Relaxed surfaces of KAs4GaFe8Mn2 (P4/m)

Miller indices refer to the conventional cell with roughly a = 8.1 Å, c = 3.7 Å. A slab's termination, or an adsorbate's site, needn't be the most stable one. Unless it was free, the lattice is the bulk crystal's, which may come from another functional.

A (100) slab (16 As, 32 Fe, 4 Ga, 4 K and 8 Mn atoms, net moment 115.2 μB), relaxed in r2SCAN:
64
Lattice="7.4359 0 0 0 8.2059 0 0 0 31.9718" pbc="T T F"
K 1.859 8.002 7.883
Mn 1.859 3.944 8.17
As 3.762 5.422 8.653
As 7.392 5.422 8.653
Fe 3.864 3.159 9.609
Fe 7.29 3.159 9.609
Fe 5.577 4.908 10.239
As 3.776 0.845 10.323
As 7.378 0.845 10.323
Fe 1.859 5.084 10.466
Fe 1.859 2.509 10.937
Fe 3.826 6.544 10.882
Fe 7.328 6.544 10.882
Fe 5.577 2.465 11.191
Mn 1.859 8.116 11.731
Mn 5.577 0.019 11.898
Ga 3.735 4.142 11.95
Ga 7.419 4.142 11.95
Fe 5.577 5.722 12.737
Fe 0.056 1.657 12.777
Fe 3.662 1.657 12.777
Fe 1.859 5.693 12.874
As 0.012 7.339 13.318
As 3.706 7.339 13.318
Fe 1.859 3.269 13.436
Fe 5.577 3.256 13.534
Fe 3.787 5.106 14.393
Fe 7.367 5.106 14.393
As 0.03 2.636 15.067
As 3.688 2.636 15.067
Mn 1.859 4.173 15.921
K 5.577 0.017 15.975
K 1.859 8.189 15.997
Mn 5.577 4.032 16.051
As 3.748 5.57 16.905
As 7.406 5.57 16.905
Fe 0.069 3.1 17.579
Fe 3.649 3.1 17.579
Fe 1.859 4.95 18.438
Fe 5.577 4.936 18.536
As 3.73 0.867 18.654
As 7.424 0.867 18.654
Fe 5.577 2.513 19.098
Fe 1.859 2.484 19.235
Fe 3.774 6.549 19.195
Fe 7.38 6.549 19.195
Ga 0.017 4.064 20.022
Ga 3.701 4.064 20.022
Mn 1.859 8.187 20.074
Mn 5.577 0.09 20.241
Fe 1.859 5.74 20.781
Fe 5.577 5.697 21.035
Fe 0.108 1.662 21.09
Fe 3.61 1.662 21.09
Fe 5.577 3.121 21.506
As 0.058 7.361 21.649
As 3.66 7.361 21.649
Fe 1.859 3.298 21.733
Fe 0.146 5.047 22.363
Fe 3.572 5.047 22.363
As 0.044 2.784 23.319
As 3.674 2.784 23.319
Mn 5.577 4.262 23.801
K 5.577 0.203 24.089

A (201) slab (16 As, 32 Fe, 4 Ga, 4 K and 8 Mn atoms, net moment 117.9 μB), relaxed in r2SCAN with the first 27 atoms held:
64
Lattice="8.2059 0 0 0 11.0738 0 0 0 26.2615" pbc="T T F"
As 2.637 4.33 11.136
Fe 6.579 9.808 11.189
Fe 5.68 1.344 11.333
As 0.895 9.443 11.52
Fe 5.077 3.788 11.628
Mn 0 0.705 11.913
K 0 6.241 11.913
Mn 4.103 6.241 11.913
Fe 3.129 8.695 12.198
As 7.311 3.039 12.306
Fe 2.526 0.065 12.492
Fe 1.627 2.675 12.636
As 5.569 8.153 12.689
Fe 4.966 10.61 12.971
Ga 4.103 1.953 13.29
Fe 3.24 4.369 13.609
Fe 6.579 1.231 13.944
As 2.637 6.827 13.891
Fe 5.68 3.84 14.088
As 0.895 0.866 14.275
Fe 5.077 6.284 14.383
Mn 0 3.201 14.668
K 0 8.738 14.668
Mn 4.103 8.738 14.668
Fe 3.129 0.118 14.953
As 7.311 5.536 15.061
Fe 2.526 2.562 15.247
Ga 4.213 8.116 7.86
As 2.751 1.786 8.216
Fe 3.238 10.455 8.237
As 0.887 7.117 8.645
Fe 6.6 7.457 8.658
K 0.083 3.737 8.845
Fe 5.737 9.834 8.853
Fe 4.983 1.192 9.019
Mn 0.119 9.403 9.036
Mn 4.058 3.715 9.102
Fe 3.118 6.348 9.43
As 7.33 0.602 9.454
Fe 2.502 8.693 9.73
Fe 1.676 0.251 9.891
As 5.511 5.616 9.854
Fe 4.904 8.049 10.326
Ga 4.082 10.492 10.624
Fe 3.235 1.885 10.838
As 5.611 10.625 15.449
Fe 1.61 5.209 15.485
Fe 4.958 1.984 15.731
Ga 4.109 4.477 15.94
Fe 3.33 6.934 16.322
Fe 6.514 3.61 16.655
Fe 5.652 6.252 16.802
As 2.737 9.303 16.823
Fe 5.178 8.662 17.043
As 0.903 3.293 17.137
Mn 4.124 0.182 17.481
Fe 3.261 2.77 17.576
Mn 8.03 5.506 17.573
Fe 1.311 7.49 17.648
K 8.144 0.135 17.733
Fe 2.54 5.227 17.771
As 7.104 7.703 18.16
Fe 4.983 4.461 18.334
As 5.477 2.069 18.36

A (121) slab (16 As, 32 Fe, 4 Ga, 4 K and 8 Mn atoms, net moment 117.9 μB), relaxed in r2SCAN with the first 27 atoms held:
64
Lattice="9.0089 0 0 3.0688 10.6401 0 0 0 25.7377" pbc="T T F"
Fe 5.919 4.744 10.972
As 3.884 6.11 11.04
Fe 8.359 6.033 11.121
Fe 6.137 7.225 11.443
Fe 10.596 7.152 11.53
K 2.302 3.234 11.698
Mn 3.836 8.554 11.698
Ga 8.34 8.554 11.698
Fe 6.085 9.955 11.866
Fe 10.544 9.883 11.953
Fe 5.253 0.434 12.274
As 0.719 0.357 12.355
Fe 7.693 1.723 12.423
As 5.47 2.929 12.734
Mn 7.573 4.312 13.004
As 9.676 5.694 13.273
Fe 7.453 6.9 13.584
Fe 9.893 8.189 13.733
As 5.418 8.266 13.652
Fe 3.121 9.308 14.141
Fe 7.672 9.381 14.055
Mn 2.302 0.069 14.309
Ga 6.806 0.069 14.309
K 3.836 5.389 14.309
Fe 4.551 1.471 14.478
Fe 9.009 1.398 14.564
Fe 6.788 2.59 14.886
Mn 7.754 10.452 7.836
As 6.429 1.58 7.918
As 2.381 4.177 8.161
Fe 4.277 2.691 8.559
K 0.671 1.108 8.707
Fe 6.647 3.916 8.7
Fe 9.083 5.066 8.946
Fe 4.564 5.161 8.897
Ga 6.824 6.455 8.864
Mn 2.257 6.418 9.095
Fe 4.698 7.809 9.341
Fe 9.022 7.7 9.4
As 11.313 8.857 9.638
Fe 6.858 8.877 9.729
Fe 9.277 10.226 9.869
As 3.866 0.73 10.09
Mn 6.024 2.093 10.396
As 8.149 3.514 10.655
As 2.242 2.521 14.872
Fe 9.183 3.849 15.039
As 6.943 5.118 15.321
Mn 9.114 6.474 15.572
As 11.206 7.944 15.979
Fe 8.921 8.958 16.252
Fe 11.369 10.387 16.259
As 6.896 10.394 16.386
Fe 6.059 0.962 16.524
Fe 1.449 0.862 16.649
Mn 3.808 2.21 16.898
Fe 6.001 3.541 17.036
Ga 8.292 2.143 17.122
Fe 1.551 3.486 17.051
Fe 8.388 4.646 17.226
K 5.429 7.519 17.338
Fe 1.828 5.969 17.452
As 3.712 4.473 17.774
As 8.706 6.956 17.989

A (121) slab (16 As, 32 Fe, 4 Ga, 4 K and 8 Mn atoms, net moment 118.5 μB), relaxed in r2SCAN with the first 27 atoms held:
64
Lattice="9.0089 0 0 3.0688 10.6401 0 0 0 25.6964" pbc="T T F"
As 8.142 3.539 10.931
Fe 5.919 4.744 11.242
As 3.884 6.11 11.31
Fe 8.359 6.033 11.39
Fe 6.137 7.225 11.712
Fe 10.596 7.152 11.799
K 2.302 3.234 11.967
Mn 3.836 8.554 11.967
Ga 8.34 8.554 11.967
Fe 6.085 9.955 12.135
Fe 10.544 9.883 12.222
Fe 5.253 0.434 12.544
As 0.719 0.357 12.625
Fe 7.693 1.723 12.693
As 5.47 2.929 13.004
Mn 7.573 4.312 13.273
As 9.676 5.694 13.543
Fe 7.453 6.9 13.853
As 5.418 8.266 13.922
Fe 9.893 8.189 14.002
Fe 7.672 9.381 14.324
Fe 3.121 9.308 14.411
Mn 2.302 0.069 14.579
Ga 6.806 0.069 14.579
K 3.836 5.389 14.579
Fe 4.551 1.471 14.747
Fe 9.009 1.398 14.834
As 6.266 8.34 7.737
Mn 7.711 10.408 8.05
As 6.412 1.506 8.213
As 2.371 4.156 8.462
Fe 4.284 2.679 8.824
K 0.702 1.013 8.922
Fe 6.636 3.832 8.962
Ga 6.852 6.303 9.132
Fe 9.103 5.038 9.215
Fe 4.54 5.11 9.209
Mn 2.235 6.413 9.372
Fe 4.652 7.742 9.475
Fe 8.97 7.709 9.612
As 11.266 8.842 9.923
Fe 6.786 8.912 10.03
Fe 9.258 10.232 10.121
As 3.879 0.763 10.383
Mn 6.022 2.104 10.687
Fe 6.831 2.658 15.145
As 2.261 2.497 15.155
Fe 9.24 3.885 15.321
As 6.947 5.159 15.663
Mn 9.048 6.526 15.858
As 11.105 7.894 16.358
Fe 8.974 9.138 16.37
Fe 11.395 10.316 16.534
As 6.909 10.377 16.683
Fe 6.091 1.017 16.768
Fe 1.492 0.778 16.914
Mn 3.835 2.185 17.166
Fe 5.998 3.52 17.322
Ga 8.312 2.058 17.401
Fe 1.566 3.305 17.362
Fe 8.484 4.528 17.475
Fe 1.796 5.716 17.478
K 5.304 7.532 17.484
As 3.717 4.39 18.156

A (221) slab (20 As, 40 Fe, 5 Ga, 5 K and 10 Mn atoms, net moment 147.2 μB), relaxed in r2SCAN with the first 29 atoms held:
80
Lattice="11.0738 0 0 4.9931 9.8842 0 0 0 27.6333" pbc="T T F"
As 6.623 7.007 11.702
Fe 9.783 2.07 11.836
Fe 12.227 2.734 11.927
Fe 3.762 3.561 12.309
As 11.737 8.666 12.355
Fe 14.194 9.325 12.457
Ga 0.544 0.335 12.673
Fe 2.96 1.228 12.889
As 5.418 1.887 12.992
Fe 13.392 6.992 13.037
Fe 4.928 7.819 13.419
Fe 7.372 8.483 13.51
As 10.531 3.547 13.644
K 7.329 4.509 13.817
Mn 12.866 4.509 13.817
Mn 9.826 9.451 13.817
As 4.127 5.471 13.989
Fe 7.286 0.534 14.123
Fe 9.73 1.198 14.215
Fe 1.266 2.026 14.596
As 9.24 7.131 14.642
Fe 11.698 7.789 14.744
Ga 14.114 8.683 14.96
Fe 5.457 9.577 15.176
As 2.921 0.351 15.279
Fe 10.896 5.456 15.324
Fe 13.505 6.283 15.706
Fe 4.875 6.947 15.798
As 8.034 2.011 15.931
As 11.715 2.01 7.661
Fe 3.043 2.635 7.967
Fe 2.305 0.472 8.547
Fe 4.782 1.085 8.889
As 4.565 6.517 8.987
K 12.464 7.575 8.958
As 9.047 8.647 9.133
Fe 7.163 1.585 9.193
Mn 9.876 2.648 9.18
Mn 6.74 7.691 9.19
Fe 12.442 3.373 9.564
Fe 3.816 4.276 9.648
As 9.208 0.284 10.004
Fe 6.222 5.062 10.148
Fe 0.602 0.971 10.174
Ga 3.093 1.91 10.5
Fe 5.513 2.734 10.629
As 7.978 3.463 10.609
Fe 4.782 8.514 10.761
Fe 4.908 0.157 11.118
Fe 7.471 9.357 11.131
As 13.018 5.072 11.292
K 9.831 6.124 11.444
Mn 4.274 6.054 11.518
Mn 7.388 1.135 11.612
Mn 7.272 7.886 16.045
Mn 10.365 2.956 16.123
K 4.813 2.883 16.185
As 12.715 3.933 16.343
Fe 9.721 8.855 16.52
Fe 12.17 9.537 16.492
Fe 9.878 0.478 16.854
As 6.655 5.525 16.955
Fe 9.134 6.286 16.954
Ga 11.535 7.106 17.158
Fe 14.033 8.042 17.457
As 5.444 8.692 17.645
Fe 8.466 4.047 17.726
Fe 10.859 4.668 18.002
Fe 13.288 5.657 18.045
Mn 7.931 1.307 18.413
Mn 4.745 6.327 18.446
As 5.619 0.414 18.479
Fe 7.485 7.29 18.47
As 10.13 2.395 18.624
K 2.229 1.375 18.696
Fe 9.855 8.038 18.805
Fe 12.319 8.551 19.084
Ga 9.149 5.767 19.512
Fe 11.566 6.389 19.714
As 13.971 7.008 19.961

A (001) slab (12 As, 24 Fe, 3 Ga, 3 K and 6 Mn atoms, net moment 89.4 μB), relaxed in r2SCAN with the first 16 atoms held:
48
Lattice="8.2059 0 0 0 8.2059 0 0 0 24.8549" pbc="T T F"
K 0 0 11.498
Mn 4.103 0 11.498
Fe 4.966 2.526 11.498
Fe 2.526 3.24 11.498
Mn 0 4.103 11.498
Fe 5.68 4.966 11.498
Fe 3.24 5.68 11.498
As 5.569 0.895 13.357
Fe 3.129 1.627 13.357
As 0.895 2.637 13.357
Fe 6.579 3.129 13.357
Ga 4.103 4.103 13.357
Fe 1.627 5.077 13.357
As 7.311 5.569 13.357
Fe 5.077 6.579 13.357
As 2.637 7.311 13.357
K 0 0 7.532
Mn 4.103 0 7.76
Mn 0 4.103 7.76
Fe 4.879 2.576 7.92
Fe 2.576 3.327 7.92
Fe 5.63 4.879 7.92
Fe 3.327 5.63 7.92
As 5.622 0.893 9.616
As 0.893 2.584 9.616
As 7.313 5.622 9.616
As 2.584 7.313 9.616
Fe 3.16 1.623 9.691
Fe 6.583 3.16 9.691
Fe 1.623 5.045 9.691
Fe 5.045 6.583 9.691
Ga 4.103 4.103 9.75
Mn 4.103 0 15.231
Fe 4.987 2.508 15.195
Fe 2.508 3.219 15.195
Mn 0 4.103 15.231
Fe 5.698 4.987 15.195
Fe 3.219 5.698 15.195
K 0 0 15.472
Fe 3.145 1.663 17.02
Fe 6.543 3.145 17.02
Ga 4.103 4.103 17.029
Fe 1.663 5.06 17.02
Fe 5.06 6.543 17.02
As 5.489 0.931 17.146
As 0.931 2.716 17.146
As 7.275 5.489 17.146
As 2.716 7.275 17.146

A (101) slab (16 As, 32 Fe, 4 Ga, 4 K and 8 Mn atoms, net moment 117.3 μB), relaxed in r2SCAN with the first 23 atoms held:
64
Lattice="8.2059 0 0 0 9.0089 0 0 0 28.7043" pbc="T T F"
Fe 3.24 0.001 12.209
Fe 3.129 4.551 12.188
As 5.569 3.884 12.491
Fe 5.68 8.359 12.504
Mn 0 7.573 12.86
As 2.637 2.254 13.229
Fe 2.526 6.788 13.216
Fe 5.077 1.587 13.531
Fe 4.966 6.137 13.511
As 7.311 0.667 13.948
Fe 1.627 0.219 14.151
K 0 3.836 14.553
Mn 4.103 3.836 14.553
Ga 4.103 8.34 14.553
Fe 6.579 7.453 14.955
As 0.895 7.005 15.158
Fe 3.24 1.535 15.596
Fe 3.129 6.085 15.575
Fe 5.68 0.885 15.89
As 5.569 5.418 15.877
Mn 0 0.099 16.246
As 2.637 3.788 16.616
Fe 2.526 8.322 16.602
K 0.015 0.825 7.607
Mn 4.294 0.585 7.866
Ga 4.185 5.389 7.856
As 0.888 4.179 8.259
Fe 6.58 4.539 8.413
Fe 3.141 3.195 8.797
As 5.53 2.406 8.982
Fe 3.31 7.484 8.985
Fe 5.678 6.874 9.208
Mn 0.082 6.177 9.422
As 2.566 0.741 9.738
Fe 2.494 5.315 9.823
Fe 5.029 0.058 10.234
Fe 4.905 4.584 10.189
As 7.325 8.214 10.531
Fe 1.621 7.764 10.819
Mn 4.08 2.288 11.101
K 8.194 2.373 11.103
Ga 4.098 6.784 11.227
Fe 6.581 5.919 11.506
As 0.905 5.51 11.768
Fe 5.108 3.132 16.826
Fe 4.943 7.625 16.909
As 7.329 2.192 17.303
Fe 1.624 1.739 17.589
Ga 4.113 0.892 17.852
Mn 4.173 5.331 17.987
K 8.167 5.394 18.16
Fe 6.507 8.958 18.246
As 0.859 8.445 18.592
Fe 3.119 7.515 18.936
Fe 3.346 3.067 18.967
Fe 5.714 2.546 19.12
As 5.514 7.07 19.422
Fe 2.476 0.963 19.732
Mn 8.009 1.406 19.719
Fe 4.996 0.449 20.118
As 2.82 5.18 20.16
Fe 5.219 4.685 20.258
Fe 1.363 3.222 20.441
As 7.116 3.324 20.932
